Relaxed surfaces of La3BiN (P63/mmc)

Miller indices refer to the conventional cell with roughly a = 7.1 Å, c = 6.0 Å. A slab's termination, or an adsorbate's site, needn't be the most stable one. Unless it was free, the lattice is the bulk crystal's, which may come from another functional.

A (10-10) slab (4 Bi, 12 La and 4 N atoms, net moment 3 μB), relaxed in r2SCAN+rVV10:
20
Lattice="6.0006 0 0 0 7.1393 0 0 0 25.9447" pbc="T T F"
La 4.5 3.57 7.848
Bi 4.5 0 7.922
La 1.5 1.785 8.859
La 1.5 5.354 8.859
N 3.01 3.57 9.77
N 5.991 3.57 9.77
La 4.5 1.824 10.932
La 4.5 5.315 10.932
Bi 1.5 0 11.931
La 1.5 3.57 11.889
Bi 4.5 3.57 14.013
La 4.5 0 14.055
La 1.5 1.745 15.013
La 1.5 5.394 15.013
N 0.01 0 16.175
N 2.99 0 16.175
La 4.5 1.785 17.086
La 4.5 5.355 17.086
Bi 1.5 3.57 18.023
La 1.5 0 18.097

A (10-11) slab (6 Bi, 18 La and 6 N atoms, net moment 3 μB), relaxed in r2SCAN+rVV10 with the first 10 atoms held:
30
Lattice="7.1393 0 0 3.5697 8.6159 0 0 0 27.1354" pbc="T T F"
La 5.386 6.587 12.126
La 8.893 6.587 12.126
N 7.139 8.358 12.498
La 1.816 1.513 12.869
La 5.323 1.513 12.869
La 3.57 4.329 14.317
Bi 7.139 4.356 14.292
N 3.57 1.832 14.651
Bi 3.57 7.924 15.009
La 7.139 7.95 14.984
La 1.668 2.36 7.886
La 5.472 2.36 7.886
N 7.139 4.044 8.249
La 5.484 5.977 8.52
La 8.795 5.977 8.52
Bi 7.139 0.159 10.023
La 3.57 0.257 10.07
N 7.139 6.241 10.279
Bi 3.57 3.797 10.653
La 7.139 3.75 10.769
La 1.802 2.104 16.452
La 5.337 2.104 16.452
N 3.57 3.879 16.972
La 5.338 5.79 17.213
La 8.94 5.79 17.213
Bi 7.139 8.574 18.484
N 3.57 6.214 18.821
Bi 7.139 3.441 19.103
La 3.57 8.398 19.226
La 3.57 3.805 19.314

A (21-32) slab (12 Bi, 36 La and 12 N atoms, net moment 8.7 μB), relaxed in r2SCAN+rVV10:
60
Lattice="9.3261 0 0 1.6044 15.4049 0 0 0 26.0981" pbc="T T F"
La 7.557 3.604 7.864
La 4.17 10.919 7.889
La 4.535 5.357 8.351
La 8.408 9.428 8.442
Bi 9.821 12.618 8.361
N 5.687 2.679 8.542
N 6.382 10.314 8.585
La 6.768 0.384 8.794
La 3.382 2.108 8.835
Bi 2.515 8.127 8.931
La 6.643 12.56 9.587
La 1.239 5.079 9.724
La 3.189 14.083 9.838
Bi 7.27 6.456 10.144
N 4.228 11.698 10.081
N 3.603 4.093 10.212
Bi 9.218 1.869 10.564
La 5.366 9.358 10.601
La 1.948 10.947 10.896
La 5.886 3.266 11.013
La 3.954 6.266 11.631
La 9.346 14.1 11.551
Bi 4.459 0.119 11.652
La 9.931 7.856 11.924
N 2.418 13.192 12.007
N 1.599 5.465 12.089
La 2.614 3.139 12.358
Bi 7.977 10.846 12.463
La 4.733 12.404 12.524
La 8.657 4.672 12.826
La 2.75 15.358 13.272
La 6.674 7.626 13.574
Bi 3.43 9.184 13.635
La 7.188 1.486 13.74
N 9.808 14.565 14.009
N 8.988 6.838 14.091
La 1.476 12.174 14.175
Bi 5.343 4.506 14.446
La 2.061 5.93 14.547
La 7.452 13.765 14.467
La 3.916 1.359 15.085
La 9.458 9.083 15.203
Bi 0.584 2.756 15.534
La 6.041 10.672 15.497
N 6.199 0.532 15.886
N 7.178 8.332 16.017
Bi 4.137 13.574 15.954
La 8.217 5.947 16.26
La 10.167 14.951 16.374
La 4.763 7.47 16.511
Bi 8.892 11.903 17.167
La 6.421 2.517 17.263
La 3.034 4.242 17.304
N 5.024 9.716 17.513
N 4.115 1.946 17.556
Bi 1.585 7.412 17.737
La 2.998 10.602 17.656
La 6.871 14.673 17.747
La 2.245 1.022 18.235
La 7.237 9.111 18.209

A (10-12) slab (8 Bi, 24 La and 8 N atoms, net moment 8 μB), relaxed in r2SCAN+rVV10:
40
Lattice="7.1393 0 0 0 13.7447 0 0 0 25.5532" pbc="T T F"
La 3.57 7.376 7.593
La 1.735 1.202 7.928
La 5.404 1.202 7.928
Bi 0 6.968 8.524
N 3.57 9.167 8.721
N 0 2.495 8.799
La 3.57 11.572 8.88
Bi 0 12.111 9.236
La 1.73 4.313 9.679
La 5.409 4.313 9.679
La 1.806 9.111 10.448
La 5.333 9.111 10.448
Bi 3.57 1.465 10.909
La 0 1.495 11.119
N 3.57 10.913 11.16
N 0 3.949 11.486
Bi 3.57 6.407 11.967
La 0 6.413 12.094
La 1.829 12.359 12.212
La 5.311 12.359 12.212
La 1.741 3.683 13.342
La 5.398 3.683 13.342
La 3.57 9.628 13.459
Bi 0 9.635 13.586
N 3.57 12.092 14.067
La 3.57 0.802 14.434
N 0 5.129 14.394
Bi 0 0.832 14.645
La 1.763 6.93 15.105
La 5.376 6.93 15.105
La 1.84 11.728 15.874
La 5.299 11.728 15.874
Bi 3.57 3.93 16.317
La 0 4.47 16.674
N 0 6.874 16.833
N 3.57 13.546 16.754
Bi 3.57 9.073 17.029
La 1.835 1.095 17.625
La 5.305 1.095 17.625
La 0 8.665 17.96

A (31-40) slab (12 Bi, 36 La and 12 N atoms, net moment 15.9 μB), relaxed in r2SCAN+rVV10:
60
Lattice="6.0006 0 0 0 25.7411 0 0 0 28.1445" pbc="T T F"
La 4.5 21.483 7.846
La 1.5 19.477 8.376
Bi 4.5 24.878 8.759
La 1.5 22.905 9.227
La 4.5 2.572 9.572
N 0.003 20.915 9.746
N 2.997 20.915 9.746
La 1.5 0.588 10.106
La 4.5 18.941 10.291
Bi 4.5 5.942 10.557
Bi 1.5 17.044 10.876
La 1.5 4.031 11.018
La 4.5 22.348 11.237
N 3.013 2.078 11.434
N 5.988 2.078 11.434
La 4.5 9.376 11.419
La 1.5 20.453 11.747
La 1.5 7.476 11.927
La 4.5 0.097 12.108
Bi 4.5 12.737 12.224
Bi 1.5 23.847 12.626
La 1.5 10.861 12.72
La 4.5 16.269 12.763
La 4.5 3.421 13.021
La 1.5 14.439 13.257
N 3.004 8.93 13.397
N 5.996 8.93 13.397
La 1.5 1.548 13.498
Bi 4.5 19.779 13.705
La 4.5 6.934 13.898
La 1.5 17.817 14.247
Bi 1.5 4.972 14.44
La 4.5 23.203 14.646
N 0.004 15.821 14.748
N 2.996 15.821 14.748
La 4.5 10.312 14.888
La 1.5 21.33 15.124
La 1.5 8.482 15.381
La 4.5 13.89 15.424
Bi 4.5 0.904 15.519
Bi 1.5 12.014 15.92
La 1.5 24.654 16.036
La 4.5 17.275 16.218
La 4.5 4.298 16.397
La 1.5 15.375 16.726
N 0.013 22.673 16.71
N 2.988 22.673 16.71
La 1.5 2.403 16.907
La 4.5 20.721 17.126
Bi 4.5 7.707 17.268
Bi 1.5 18.809 17.588
La 1.5 5.811 17.853
La 4.5 24.163 18.039
N 3.004 3.836 18.399
N 5.997 3.836 18.399
La 1.5 22.179 18.572
La 4.5 1.846 18.917
Bi 1.5 25.615 19.386
La 4.5 5.275 19.768
La 1.5 3.268 20.298

A (30-32) slab (14 Bi, 42 La and 14 N atoms, net moment 8.3 μB), relaxed in r2SCAN+rVV10:
70
Lattice="7.1393 0 0 0 21.8397 0 0 0 27.5314" pbc="T T F"
La 3.57 0.821 7.856
Bi 0 1.282 8.134
La 1.629 7.927 8.737
La 5.51 7.927 8.737
La 1.666 11.596 8.688
La 5.473 11.596 8.688
La 3.57 18.337 8.808
N 0 9.687 8.873
N 3.57 20.541 8.874
Bi 3.57 14.702 9.492
La 0 14.833 9.477
Bi 0 18.408 9.684
N 3.57 1.391 10.153
La 1.862 3.303 10.208
La 5.278 3.303 10.208
N 0 12.341 10.275
La 1.808 21.309 10.412
La 5.331 21.309 10.412
Bi 0 6.333 11.288
La 3.57 6.466 11.301
Bi 3.57 10.004 11.256
La 0 9.949 11.354
N 3.57 3.893 11.913
N 0 14.892 11.877
La 1.757 13.013 11.992
La 5.382 13.013 11.992
La 1.801 16.711 12.046
La 5.339 16.711 12.046
La 3.57 1.508 12.791
Bi 0 1.501 12.874
La 0 19.728 13.093
Bi 3.57 19.758 13.06
La 1.831 4.552 13.668
La 5.308 4.552 13.668
N 3.57 6.391 13.766
N 0 17.311 13.766
La 1.831 8.231 13.863
La 5.308 8.231 13.863
La 0 14.895 14.438
Bi 3.57 14.864 14.472
Bi 0 11.282 14.657
La 3.57 11.275 14.74
La 1.801 17.911 15.486
La 5.339 17.911 15.486
La 1.757 21.61 15.54
La 5.382 21.61 15.54
N 3.57 8.889 15.619
N 0 19.73 15.654
La 0 2.834 16.177
La 3.57 6.317 16.231
Bi 0 6.45 16.243
Bi 3.57 2.779 16.276
La 1.808 13.314 17.12
La 5.331 13.314 17.12
N 0 0.442 17.257
La 1.862 9.48 17.323
La 5.278 9.48 17.323
N 3.57 11.392 17.379
Bi 0 16.214 17.847
Bi 3.57 19.921 18.039
La 0 19.79 18.055
N 0 3.096 18.658
N 3.57 14.081 18.658
La 3.57 16.286 18.723
La 1.666 1.187 18.843
La 5.473 1.187 18.843
La 1.629 4.856 18.795
La 5.51 4.856 18.795
Bi 0 11.501 19.397
La 3.57 11.962 19.675

A (21-30) slab (10 Bi, 30 La and 10 N atoms, net moment 11.8 μB), relaxed in r2SCAN+rVV10:
50
Lattice="6.0006 0 0 0 18.8888 0 0 0 28.8135" pbc="T T F"
La 4.5 14.239 7.933
La 1.5 12.201 8.314
Bi 4.5 17.552 9.084
La 1.5 15.555 9.409
N 0.004 13.533 9.789
N 2.996 13.533 9.789
La 4.5 2.04 10.139
La 4.5 11.524 10.195
La 1.5 0.02 10.529
Bi 1.5 9.614 10.623
Bi 4.5 5.299 11.382
La 4.5 14.851 11.38
La 1.5 3.393 11.694
La 1.5 12.925 11.749
N 3.013 1.41 11.954
N 5.988 1.41 11.954
La 4.5 8.688 12.441
La 4.5 18.27 12.491
La 1.5 6.861 12.774
Bi 1.5 16.253 12.863
La 4.5 2.613 13.649
Bi 4.5 12.1 13.669
La 1.5 0.727 13.978
La 1.5 10.104 14.063
N 0 8.095 14.407
N 3 8.095 14.407
La 4.5 6.086 14.751
La 4.5 15.463 14.835
Bi 1.5 4.09 15.144
La 1.5 13.577 15.165
La 4.5 9.33 16.04
Bi 4.5 18.827 15.951
La 1.5 16.809 16.323
La 1.5 7.502 16.373
N 0.013 14.781 16.859
N 2.988 14.781 16.859
La 4.5 3.265 17.064
La 4.5 12.797 17.119
La 1.5 1.34 17.433
Bi 1.5 10.891 17.432
Bi 4.5 6.576 18.191
La 4.5 16.171 18.285
La 1.5 4.667 18.619
La 1.5 14.151 18.675
N 3.004 2.657 19.025
N 5.996 2.657 19.025
La 4.5 0.635 19.405
Bi 1.5 17.527 19.73
La 4.5 3.989 20.499
La 1.5 1.952 20.88

A (30-31) slab (12 Bi, 36 La and 12 N atoms, net moment 11.6 μB), relaxed in r2SCAN+rVV10 with the first 25 atoms held:
60
Lattice="7.1393 0 0 3.5697 19.0339 0 0 0 26.8478" pbc="T T F"
Bi 3.57 6.425 11.231
La 7.139 6.436 11.197
La 5.386 9.603 11.214
La 8.893 9.603 11.214
N 7.139 14.188 11.718
La 3.57 2.906 12.24
Bi 7.139 2.917 12.206
La 5.386 18.773 12.223
La 8.893 18.773 12.223
N 7.139 17.026 12.693
La 7.139 12.112 13.146
Bi 3.57 12.1 13.18
La 5.386 15.278 13.163
La 8.893 15.278 13.163
N 3.57 0.829 13.668
La 1.816 5.414 14.172
La 5.323 5.414 14.172
La 3.57 8.581 14.189
Bi 7.139 8.593 14.155
N 3.57 3.667 14.642
La 1.816 1.919 15.112
La 5.323 1.919 15.112
Bi 3.57 17.775 15.129
La 7.139 17.787 15.095
N 3.57 6.504 15.617
La 1.69 7.44 8.274
La 5.45 7.44 8.273
La 7.14 10.571 8.314
N 7.14 2.503 8.41
Bi 3.57 10.487 8.392
La 7.14 0.394 8.791
N 7.139 5.602 8.911
La 1.698 3.83 9.027
La 5.442 3.829 9.027
Bi 3.57 0.78 9.403
N 7.139 8.489 9.737
La 5.385 13.1 10.252
La 8.893 13.1 10.252
Bi 3.57 16.229 10.334
La 7.139 16.333 10.272
N 7.139 11.337 10.7
La 5.318 11.096 16.072
La 8.961 11.096 16.072
La 3.57 14.251 16.054
Bi 7.14 14.281 16.138
N 3.57 9.36 16.624
Bi 7.139 4.401 17.016
La 3.57 4.274 17.076
La 1.828 7.562 17.079
La 5.311 7.562 17.079
N 3.57 12.208 17.58
Bi 3.569 0.803 17.943
La 7.139 1.092 18.09
La 5.297 16.788 18.073
La 8.982 16.788 18.073
N 3.57 15.099 18.419
Bi 7.139 10.216 18.902
La 3.569 10.136 18.977
La 5.25 13.313 19.015
La 9.029 13.312 19.015

A (11-20) slab (6 Bi, 18 La and 6 N atoms, net moment 9.1 μB), relaxed in r2SCAN+rVV10:
30
Lattice="6.0006 0 0 0 12.3656 0 0 0 26.2859" pbc="T T F"
La 4.5 1.038 7.914
La 1.5 11.328 7.914
N 0 0 9.606
N 3 0 9.606
La 1.5 2.054 9.616
La 4.5 10.311 9.616
Bi 4.5 4.002 9.696
Bi 1.5 8.364 9.696
La 1.5 5.243 11.317
La 4.5 7.123 11.317
La 4.5 0.949 11.434
La 1.5 11.417 11.434
Bi 1.5 2.139 13.143
La 4.5 4.167 13.143
N 0 6.183 13.143
N 3 6.183 13.143
La 1.5 8.199 13.143
Bi 4.5 10.227 13.143
La 4.5 0.949 14.852
La 1.5 11.417 14.852
La 1.5 5.243 14.969
La 4.5 7.123 14.969
Bi 4.5 4.002 16.59
Bi 1.5 8.364 16.59
N 0 0 16.68
N 3 0 16.68
La 1.5 2.054 16.67
La 4.5 10.311 16.67
La 4.5 1.038 18.372
La 1.5 11.328 18.372

A (30-32) slab (14 Bi, 42 La and 14 N atoms, net moment 11.8 μB), relaxed in r2SCAN+rVV10 with the first 30 atoms held:
70
Lattice="7.1393 0 0 0 21.8397 0 0 0 26.727" pbc="T T F"
Bi 0 1.376 11.248
La 0 5.036 11.218
Bi 3.57 5.016 11.248
La 3.57 1.355 11.278
La 1.753 8.083 12.082
La 5.386 8.083 12.082
N 0 9.892 12.097
La 1.753 11.702 12.112
La 5.386 11.702 12.112
N 3.57 20.812 12.097
Bi 3.57 14.769 12.946
Bi 0 18.409 12.946
La 3.57 18.429 12.916
La 0 14.748 12.976
N 3.57 1.445 13.796
La 1.816 3.255 13.811
La 5.323 3.255 13.811
N 0 12.365 13.796
La 1.816 21.475 13.781
La 5.323 21.475 13.781
Bi 0 6.322 14.645
La 0 9.982 14.615
Bi 3.57 9.962 14.645
La 3.57 6.301 14.675
N 3.57 3.918 15.494
La 1.753 13.029 15.479
La 5.386 13.029 15.479
N 0 14.838 15.494
La 1.753 16.648 15.509
La 5.386 16.648 15.509
La 0 21.753 7.81
La 3.57 17.964 7.925
Bi 3.57 0.12 8.014
Bi 0 18.357 8.079
La 1.753 3.219 8.589
La 5.387 3.219 8.589
N 0 4.853 8.728
La 1.696 6.788 8.674
La 5.443 6.788 8.674
La 3.57 13.483 8.931
N 3.57 15.691 8.873
Bi 3.57 9.783 9.579
La 0 9.892 9.564
Bi 0 13.469 9.693
N 3.57 18.328 10.23
N 0 7.414 10.34
La 1.805 16.424 10.384
La 5.335 16.424 10.384
La 1.8 20.13 10.461
La 5.339 20.13 10.461
La 0 19.709 16.244
La 3.57 1.386 16.259
Bi 0 1.525 16.272
Bi 3.57 19.676 16.366
N 3.57 6.44 17.137
La 1.919 4.484 17.233
La 5.221 4.484 17.233
N 0 17.33 17.256
La 1.873 8.187 17.473
La 5.266 8.187 17.473
Bi 0 11.27 17.907
La 0 14.872 18.04
Bi 3.57 15.036 18.009
N 3.57 9.325 18.405
La 3.57 11.459 18.572
N 0 19.958 18.737
La 1.669 21.696 18.8
La 5.47 21.696 18.8
La 1.671 18.043 18.882
La 5.468 18.043 18.882

A (20-21) slab (8 Bi, 24 La and 8 N atoms, net moment 7.8 μB), relaxed in r2SCAN+rVV10 with the first 20 atoms held:
40
Lattice="7.1393 0 0 3.5697 13.5002 0 0 0 25.5199" pbc="T T F"
N 7.139 8.001 10.568
Bi 3.57 5.724 11.713
La 7.139 5.741 11.681
La 5.386 12.466 11.729
La 8.893 12.466 11.729
N 7.139 10.669 11.942
La 3.57 2.096 12.204
Bi 7.139 2.113 12.171
La 5.386 8.871 12.155
La 8.893 8.871 12.155
N 7.139 13.336 13.316
La 7.139 11.075 14.429
La 1.816 4.3 14.478
La 5.323 4.3 14.478
Bi 3.57 11.058 14.461
N 3.57 2.503 14.69
La 1.816 0.706 14.903
La 5.323 0.706 14.903
Bi 7.139 7.447 14.919
La 3.57 7.431 14.952
N 7.139 2.241 8.348
La 7.139 0.1 8.442
La 5.468 7.149 8.956
La 8.81 7.149 8.956
Bi 3.57 0.403 9.092
La 1.695 3.468 9.156
La 5.444 3.468 9.156
N 7.139 5.259 9.286
La 7.139 10.345 9.434
Bi 3.57 10.17 9.484
N 3.57 5.161 16.135
La 3.57 2.757 17.205
Bi 7.139 2.927 17.167
La 5.3 9.635 17.259
La 8.979 9.635 17.259
N 3.57 7.91 17.398
Bi 7.139 12.684 17.539
La 1.899 6.027 17.682
La 5.24 6.027 17.682
La 3.57 12.95 17.714

A (11-22) slab (10 Bi, 30 La and 10 N atoms, net moment 6.2 μB), relaxed in r2SCAN+rVV10:
50
Lattice="9.3261 0 0 0 12.3656 0 0 0 27.1645" pbc="T T F"
La 9.104 12.042 7.205
La 3.872 1.035 7.921
N 1.762 12.251 7.978
La 7.706 8.282 8.984
La 2.778 10.302 9.045
Bi 7.524 2.017 9.137
Bi 2.922 3.962 9.251
La 6.114 5.214 9.739
N 3.879 0.008 9.989
N 8.314 6.344 10.106
La 1.584 6.968 10.081
La 6.279 11.366 10.139
La 1.39 0.889 10.281
La 0.061 4.217 11.098
Bi 4.811 8.208 11.228
La 4.842 2.008 11.301
Bi 0.194 10.217 11.367
N 1.127 6.195 12.342
La 8.121 7.197 12.393
La 3.474 11.332 12.381
N 5.792 12.26 12.377
La 8.105 1.026 12.535
La 3.47 5.1 12.528
Bi 2.093 2.033 13.582
Bi 6.757 4.145 13.582
La 2.093 8.173 13.582
La 6.757 10.291 13.582
La 5.408 1.026 14.63
La 0.717 5.1 14.637
N 3.06 6.195 14.822
La 5.392 7.197 14.771
La 0.712 11.332 14.784
N 7.721 12.26 14.788
Bi 3.993 10.217 15.797
La 8.671 2.008 15.863
Bi 8.702 8.208 15.937
La 4.126 4.217 16.066
La 2.796 0.889 16.883
La 7.234 11.366 17.025
N 5.199 6.344 17.059
La 2.603 6.968 17.084
N 0.308 0.008 17.175
La 7.399 5.214 17.425
Bi 1.265 3.962 17.913
Bi 5.99 2.017 18.027
La 1.409 10.302 18.119
La 5.807 8.282 18.181
La 0.315 1.035 19.243
N 2.425 12.251 19.187
La 4.409 12.042 19.959
